Relaxed structures: amorphous Zn74Si14In12 oxide

A learned potential made each cell by melting and quenching, and DFT then relaxed it at 0 K.

A cell of the glass, with its volume free (In6O55Si6Zn34), relaxed in r2SCAN+rVV10:
101
Lattice="10.752 0 0 0 10.752 0 0 0 10.752" pbc="T T T"
O 5.393 9.098 0.014
O 2.304 0.401 0.105
O 10.05 0.979 0.456
O 4.527 6.621 0.548
O 7.928 9.699 0.503
Zn 9.989 9.605 0.645
Zn 3.683 2.948 0.731
Zn 9.331 6.389 0.747
Si 2.391 9.736 0.881
O 1.782 3.242 0.997
O 10.233 4.615 1.031
O 7.519 5.566 1.075
O 6.461 1.204 1.274
Zn 0.972 1.441 1.316
Zn 8.463 3.818 1.348
O 5.232 4.15 1.379
Zn 8.387 1.04 1.496
O 0.979 9.403 1.572
O 9.477 7.88 1.857
Zn 5.04 0.068 2.083
O 3.466 9.65 2.121
Zn 3.407 6.217 2.157
O 1.568 6.405 2.227
O 4.044 1.77 2.338
Zn 0.935 4.577 2.316
Zn 5.796 2.675 2.516
In 6.229 5.734 2.723
In 7.77 8.82 2.65
O 8.467 2.637 2.838
Zn 0.449 7.84 2.755
O 8.916 10.518 2.857
O 6.013 7.772 2.967
O 1.182 0.839 3.284
Zn 2.628 2.1 3.459
O 6.219 10.32 3.616
O 4.396 5.562 3.657
Zn 2.192 9.88 3.699
O 1.754 3.815 3.855
Zn 7.502 0.962 4.026
O 7.927 5.475 4.05
Zn 10.349 0.02 4.093
O 6.27 2.604 4.38
O 0.573 8.932 4.403
Zn 8.054 3.557 4.471
O 8.25 8.057 4.692
In 5.273 8.817 4.664
Si 8.417 6.527 5.212
O 3.455 9.798 5.182
O 8.861 0.511 5.387
Si 1.859 3.649 5.455
Zn 4.055 5.663 5.506
O 3.034 2.394 5.565
O 9.957 6.158 5.705
Zn 5.059 2.682 5.855
O 0.44 3.137 6.045
Zn 0.329 7.812 5.982
Zn 8.308 9.523 6.012
O 4.687 7.428 6.125
O 2.332 4.997 6.219
Zn 3.005 0.535 6.298
O 8.258 3.555 6.425
O 7.462 6.278 6.51
O 6.437 9.499 6.724
Zn 9.985 4.517 6.803
Zn 8.365 1.662 6.865
O 4.823 4.356 6.867
O 6.293 1.449 6.98
O 9.63 8.719 7.122
Zn 6.713 4.436 7.177
Zn 3.427 8.64 7.15
O 1.576 8.311 7.446
Si 5.869 0.021 7.62
O 1.727 0.608 7.708
In 6.136 7.259 7.729
Zn 0.582 2.232 7.763
O 4.266 10.571 7.78
O 9.702 0.968 8.097
Zn 3.116 4.534 8.081
In 0.247 10.009 8.067
O 10.066 3.706 8.66
O 2.027 3.058 8.799
O 4.396 7.658 8.777
Zn 9.219 7.792 8.78
O 6.611 5.399 8.897
O 6.612 0.018 9.125
Zn 3.002 1.312 9.193
O 7.341 8.23 9.156
Zn 8.433 4.742 9.35
Zn 1.355 7.45 9.284
O 2.143 5.75 9.352
O 9.701 6.177 9.595
Zn 9.382 1.961 9.697
O 10.708 8.811 9.731
O 4.478 2.41 9.799
In 0.827 4.344 10.09
Si 6.851 9.45 10.106
Zn 6.224 2.02 10.271
O 7.882 3.04 10.288
Si 4.305 7.921 10.37
Zn 5.87 5.187 10.636
O 2.8 8.546 10.557

A cell of the glass, with its volume free (In6O55Si6Zn34), relaxed in r2SCAN+rVV10:
101
Lattice="10.7332 0 0 0 10.7332 0 0 0 10.7332" pbc="T T T"
O 0.961 8.224 0.575
O 8.533 8.655 0.585
Zn 2.154 4.917 0.696
Zn 2.187 9.69 0.699
O 4.031 8.976 0.77
Zn 5.015 10.598 0.832
Zn 2.055 1.676 0.897
Zn 9.449 3.453 0.957
O 8.306 5.151 1.091
O 0.207 4.83 1.209
O 5.474 1.677 1.274
Zn 10.13 0.629 1.56
O 8.635 1.872 1.596
Zn 6.411 5.208 1.599
Zn 10.173 8.38 1.678
O 2.592 3.284 1.843
O 2.982 6.057 2.002
Zn 7.23 8.261 1.982
Zn 4.077 7.616 2.053
Zn 7.057 1.038 2.164
Zn 4.358 2.843 2.205
O 2.448 0.199 2.257
O 5.817 6.913 2.357
O 6.356 9.969 2.389
O 0.326 2.087 2.614
Zn 9.338 5.733 2.67
Zn 0.852 3.975 2.931
O 9.95 9.998 2.902
O 5.408 4.192 3.068
O 10.628 7.183 3.19
Zn 1.708 6.839 3.326
O 8.103 7.12 3.438
Zn 9.174 2.287 3.533
Zn 3.738 5.145 3.649
Zn 1.664 1.368 3.75
Zn 2.925 9.863 3.827
O 9.561 4.15 3.87
O 3.155 8.026 4.027
O 7.128 1.482 4.143
O 1.857 4.972 4.235
Zn 6.005 10.349 4.261
In 6.345 6.606 4.408
Zn 6.359 3.202 4.472
Si 10.273 10.337 4.457
O 4.26 0.418 4.667
Zn 9.436 7.545 4.749
O 1.157 10.346 4.834
O 9.677 1.034 4.925
O 6.486 8.596 5.218
O 2.44 2.201 5.295
O 4.529 6.033 5.294
O 6.971 4.831 5.465
O 9.67 9.268 5.527
Si 3.884 1.578 5.778
O 4.93 2.825 5.803
Zn 1.797 3.942 5.858
In 9.036 4.341 5.885
Zn 7.991 1.009 5.958
Zn 3.362 7.467 6.029
O 9.394 6.38 6.287
Zn 5.233 4.634 6.511
Zn 0.584 9.402 6.65
O 8.315 2.661 6.828
Si 6.361 8.968 6.801
O 6.615 10.606 6.778
O 0.182 4.176 6.92
O 1.585 7.81 6.949
O 2.576 5.307 7.083
Zn 0.509 6.149 7.07
O 3.814 0.931 7.26
O 4.869 8.469 7.278
O 7.537 8.406 7.829
Zn 8.477 6.698 7.992
Zn 5.522 0.72 8.209
O 0.728 1.454 8.355
O 4.739 5.09 8.385
O 10.593 9.684 8.498
Si 3.085 5.358 8.603
Zn 2.571 0.703 8.707
Zn 0.617 3.403 8.662
O 7.387 5.162 8.693
In 8.051 2.89 8.833
O 6.128 2.364 8.885
O 10.269 6.635 8.951
Si 10.521 0.433 9.212
In 1.134 8.045 9.248
O 8.895 0.717 9.303
O 2.953 6.793 9.341
O 2.605 9.585 9.299
In 4.423 8.451 9.423
O 2.251 4.291 9.525
Si 5.981 5.498 9.474
In 7.862 9.562 9.616
O 9.729 3.625 9.742
O 5.855 10.137 9.691
O 5.913 7.04 9.89
O 3.377 1.512 10.249
Zn 4.909 2.661 10.306
Zn 9.731 5.636 10.473
O 0.46 0.467 10.731
O 5.591 4.5 10.711

A cell of the glass, with its volume free (In4O53Si7Zn33), relaxed in r2SCAN+rVV10:
97
Lattice="10.582 0 0 0 10.582 0 0 0 10.582" pbc="T T T"
O 9.636 0.529 0.098
Zn 6.233 7.1 0.184
O 1.325 3.064 0.323
O 8.103 7.937 0.297
Zn 5.257 10.462 0.289
Zn 3.255 2.597 0.4
Zn 6.227 4.124 0.734
O 5.072 8.563 0.68
O 2.107 9.009 0.744
O 3.492 0.709 0.952
O 6.978 0.308 1.061
Zn 0.323 1.603 1.11
In 8.794 9.566 1.344
O 7.826 3.05 1.405
O 4.446 3.797 1.443
O 6.932 5.765 1.422
Zn 8.871 6.543 1.423
Zn 1.012 7.511 1.399
O 9.822 4.908 1.667
Zn 3.683 5.647 1.672
Si 2.476 10.272 1.747
Zn 1.143 4.192 1.962
O 1.111 0.358 2.305
Si 8.939 3.737 2.355
O 1.826 5.98 2.363
O 9.972 7.989 2.378
Zn 4.772 8.508 2.621
O 10.095 2.614 2.678
O 4.631 6.637 3.047
Zn 6.842 0.435 3.139
O 3.266 9.675 3.051
O 2.537 3.198 3.276
Zn 4.592 3.19 3.279
Zn 6.468 5.736 3.287
O 8.691 10.338 3.252
O 8.204 4.336 3.686
O 6.132 9.26 3.779
O 5.878 1.885 3.995
In 10.113 0.999 4.121
Zn 1.231 6.33 4.129
O 7.655 7.126 4.215
Zn 9.735 8.483 4.338
O 5.44 4.551 4.55
Zn 2.235 9.445 4.626
Si 2.13 3.164 4.847
Zn 7.345 3.001 4.854
Si 6.76 8.307 4.935
In 4.106 6.21 5.055
O 2.499 7.527 5.141
O 0.386 9.869 5.074
O 0.945 2.128 5.217
Zn 8.618 5.672 5.222
O 10.27 6.614 5.233
O 1.824 4.725 5.296
O 8.654 1.766 5.434
Zn 4.99 1.526 5.712
O 3.376 2.68 5.813
O 5.613 7.568 5.831
O 7.867 9.118 5.887
O 7.776 4.486 6.473
O 2.85 10.148 6.473
O 5.837 10.564 6.48
Zn 1.347 0.713 6.556
Zn 5.867 4.471 6.579
Zn 0.595 5.591 6.712
Zn 2.517 8.231 6.995
O 4.289 5.479 7.058
Zn 9.025 2.098 7.227
Si 7.185 9.966 7.17
O 5.653 2.633 7.264
Zn 3.151 3.899 7.421
Zn 4.405 10.065 7.731
O 1.334 7.067 7.891
Zn 5.4 7.104 7.85
O 8.15 0.41 8.01
O 0.316 1.373 8.002
O 1.372 4.387 8.12
O 9.471 6.223 8.217
O 6.703 8.826 8.221
O 3.914 8.314 8.358
Zn 8.074 4.803 8.456
Si 5.177 2.293 8.775
Zn 10.012 10.495 8.812
O 8.985 3.113 8.948
Si 0.039 7.191 8.874
Zn 8.079 7.71 8.909
O 9.957 8.653 8.882
O 6.698 6.148 9.017
O 5.092 0.696 9.094
Zn 0.41 3.035 9.11
O 3.722 2.953 9.072
Zn 2.124 5.538 9.464
O 6.284 2.924 9.787
Zn 3.448 8.102 10.213
In 7.931 1.739 10.314
O 0.544 6.618 10.3
O 3.564 6.173 10.423

A cell of the glass, with its volume free (In6O54Si6Zn33), relaxed in r2SCAN+rVV10:
99
Lattice="10.632 0 0 0 10.632 0 0 0 10.632" pbc="T T T"
In 3.904 4.396 0.032
O 4.349 2.015 0.235
Zn 7.721 6.195 0.266
O 1.878 3.773 0.405
Zn 1.847 7.056 0.412
O 8.936 7.736 0.531
O 7.187 2.476 0.814
Zn 5.247 7.56 0.812
Zn 0.95 10.042 0.819
O 10.272 0.91 0.857
O 2.711 0.206 1.258
In 8.098 0.615 1.632
O 10.197 4.299 1.741
O 6.539 6.313 1.786
Zn 5.458 2.186 1.888
O 4.976 4.182 1.865
Si 9.344 8.221 2.032
O 0.332 8.576 2
O 2.249 6.195 2.077
Zn 10.413 2.389 2.158
Zn 1.607 4.472 2.262
O 4.394 8.309 2.333
O 6.289 0.385 2.668
Zn 2.356 1.432 2.749
Si 5.984 5.126 2.73
O 8.562 9.478 2.681
Zn 9.107 5.03 3.072
O 9.098 6.976 3.071
In 4.322 10.131 3.213
O 4.177 1.708 3.311
O 8.904 1.823 3.275
O 1.334 2.891 3.284
Zn 3.578 6.851 3.337
O 7.278 4.322 3.381
Zn 1.05 8.832 3.781
O 2.249 10.396 3.881
O 5.172 5.806 3.987
Zn 7.037 10.245 4.304
Zn 7.957 7.182 4.546
Zn 9.789 0.742 4.58
Zn 7.756 2.746 4.602
O 2.268 7.57 4.676
O 10.063 5.255 4.885
Zn 1.168 6.024 5.005
Zn 4.773 1.675 5.123
Zn 1.916 2.959 5.242
O 10.421 9.606 5.163
O 5.11 10.294 5.234
O 7.39 8.679 5.429
O 2.444 4.728 5.467
Zn 5.901 5.026 5.61
Zn 1.519 0.066 5.667
O 8.059 0.739 5.683
O 0.516 1.711 5.684
O 6.114 2.983 5.813
O 7.724 5.781 5.907
Si 9.113 4.973 6.198
O 8.842 3.378 6.297
O 3.361 2.112 6.406
Zn 2.876 8.07 6.436
Zn 5.838 9.106 6.665
In 8.94 9.537 6.734
Zn 7.202 1.713 7.107
O 2.274 9.779 7.15
Zn 10.173 2.196 7.248
O 4.883 5.291 7.215
Zn 2.844 5.222 7.264
O 1.57 6.754 7.334
Zn 3.593 0.504 7.529
O 9.871 5.523 7.537
O 4.433 8.105 7.61
In 4.811 3.193 7.741
O 10.063 0.261 8.006
O 5.411 1.156 7.961
O 7.239 9.489 7.995
O 10.02 8.143 8.118
Si 0.172 6.716 8.184
Zn 0.858 9.674 8.534
Zn 5.359 6.537 8.577
O 3.092 3.927 8.695
O 7.817 2.265 8.881
O 10.608 2.762 9.04
Zn 6.306 0.103 9.332
O 2.572 0.831 9.3
Zn 3.568 8.529 9.336
Zn 1.857 2.599 9.405
O 5.827 3.966 9.555
Zn 8.027 8.639 9.628
Zn 9.384 1.089 9.654
O 0.498 6.228 9.712
O 6.496 7.356 9.863
Si 7.248 3.29 10.032
O 1.743 8.795 10.054
O 8.315 4.55 10.159
O 3.853 6.594 10.23
O 4.615 10.021 10.177
In 10.434 4.381 10.318
O 7.917 10.477 10.356
Si 3.597 0.626 10.574

A cell of the glass, with its volume free (In6O55Si6Zn34), relaxed in r2SCAN+rVV10:
101
Lattice="10.827 0 0 0 10.827 0 0 0 10.827" pbc="T T T"
Zn 6.569 3.87 0
Zn 8.288 1.456 0.075
O 4.615 2.964 0.129
O 4.006 7.33 0.069
Zn 10.583 3.464 0.23
O 6.68 5.726 0.679
O 0.709 9.815 0.675
Si 4.269 1.514 0.816
Zn 9.678 9.203 0.803
Zn 6.767 10.21 0.858
Zn 8.62 5.871 1.122
O 7.748 2.932 1.185
O 1.41 6.154 1.171
O 8.562 10.782 1.352
O 2.841 1.626 1.584
O 8.617 7.808 1.589
O 5.475 0.907 1.787
Zn 1.971 10.637 1.838
In 2.853 7.428 1.887
O 3.488 9.422 1.866
O 0.095 3.155 2.018
O 6.277 8.879 2.188
Zn 5.845 5.632 2.385
Zn 0.435 5.211 2.522
Zn 6.507 2.333 2.641
Zn 9.126 3.246 2.713
O 9.319 5.278 2.777
Si 7.578 8.142 2.831
Zn 1.659 2.513 2.953
O 4.247 6.372 3.123
Zn 4.876 9.956 3.08
Zn 8.856 10.824 3.294
O 1.236 0.625 3.428
O 6.312 4.058 3.482
O 8.115 1.735 3.601
O 6.998 6.832 3.6
O 1.684 7.144 3.671
O 8.324 9.087 3.935
O 1.464 4.231 4.01
Zn 2.989 5.289 4.086
Zn 8.001 5.249 4.315
O 5.632 10.271 4.734
Si 0.827 0.108 4.894
O 9.421 3.862 4.894
Zn 4.965 7.035 4.927
O 4.137 2.431 4.976
O 10.03 0.364 5.057
Si 1.763 7.881 5.112
O 0.979 9.313 5.078
In 8.62 2.094 5.548
In 5.583 3.839 5.468
Zn 7.152 9.327 5.534
O 3.3 8.16 5.551
Zn 5.148 0.945 5.733
In 0.118 4.874 5.724
O 4.046 5.353 5.774
O 1.642 0.947 6.014
O 7.041 5.179 6.025
O 1.1 6.728 6.138
Zn 2.81 2.576 6.308
O 5.976 7.939 6.312
O 6.681 2.143 6.385
O 1.521 3.869 6.907
Zn 4.475 9.038 6.912
Zn 2.603 5.587 7.038
Zn 9.824 10.625 7.02
O 8.14 9.789 7.081
O 4.264 0.109 7.327
Zn 6.893 6.561 7.3
O 9.437 1.76 7.426
Zn 2.345 0.04 7.647
O 9.802 4.675 7.745
O 0.604 9.949 7.957
O 4.112 2.906 8.08
Zn 7.66 2.333 8.209
In 0.181 2.905 8.294
Zn 5.234 4.386 8.453
Zn 10.5 8.44 8.639
O 3.744 8.562 8.691
Zn 5.083 1.179 8.768
O 5.339 6.328 8.795
O 8.152 6.705 8.771
O 1.716 1.432 8.919
O 2.787 6.024 8.868
Zn 7.574 9.912 8.887
O 6.976 3.917 8.97
Si 9.436 5.703 8.963
O 10.752 6.696 9.091
Si 3.943 7.069 9.286
O 6.955 0.933 9.434
Zn 2.903 2.931 9.655
O 9.391 9.624 9.712
In 0.294 0.182 9.881
O 1.26 3.897 9.883
O 9.964 1.915 10.042
Zn 1.325 5.812 10.159
Zn 6.699 7.144 10.21
O 6.345 9.043 10.156
O 4.131 0.437 10.401
O 9.405 4.957 10.422
Zn 4.349 9.349 10.57
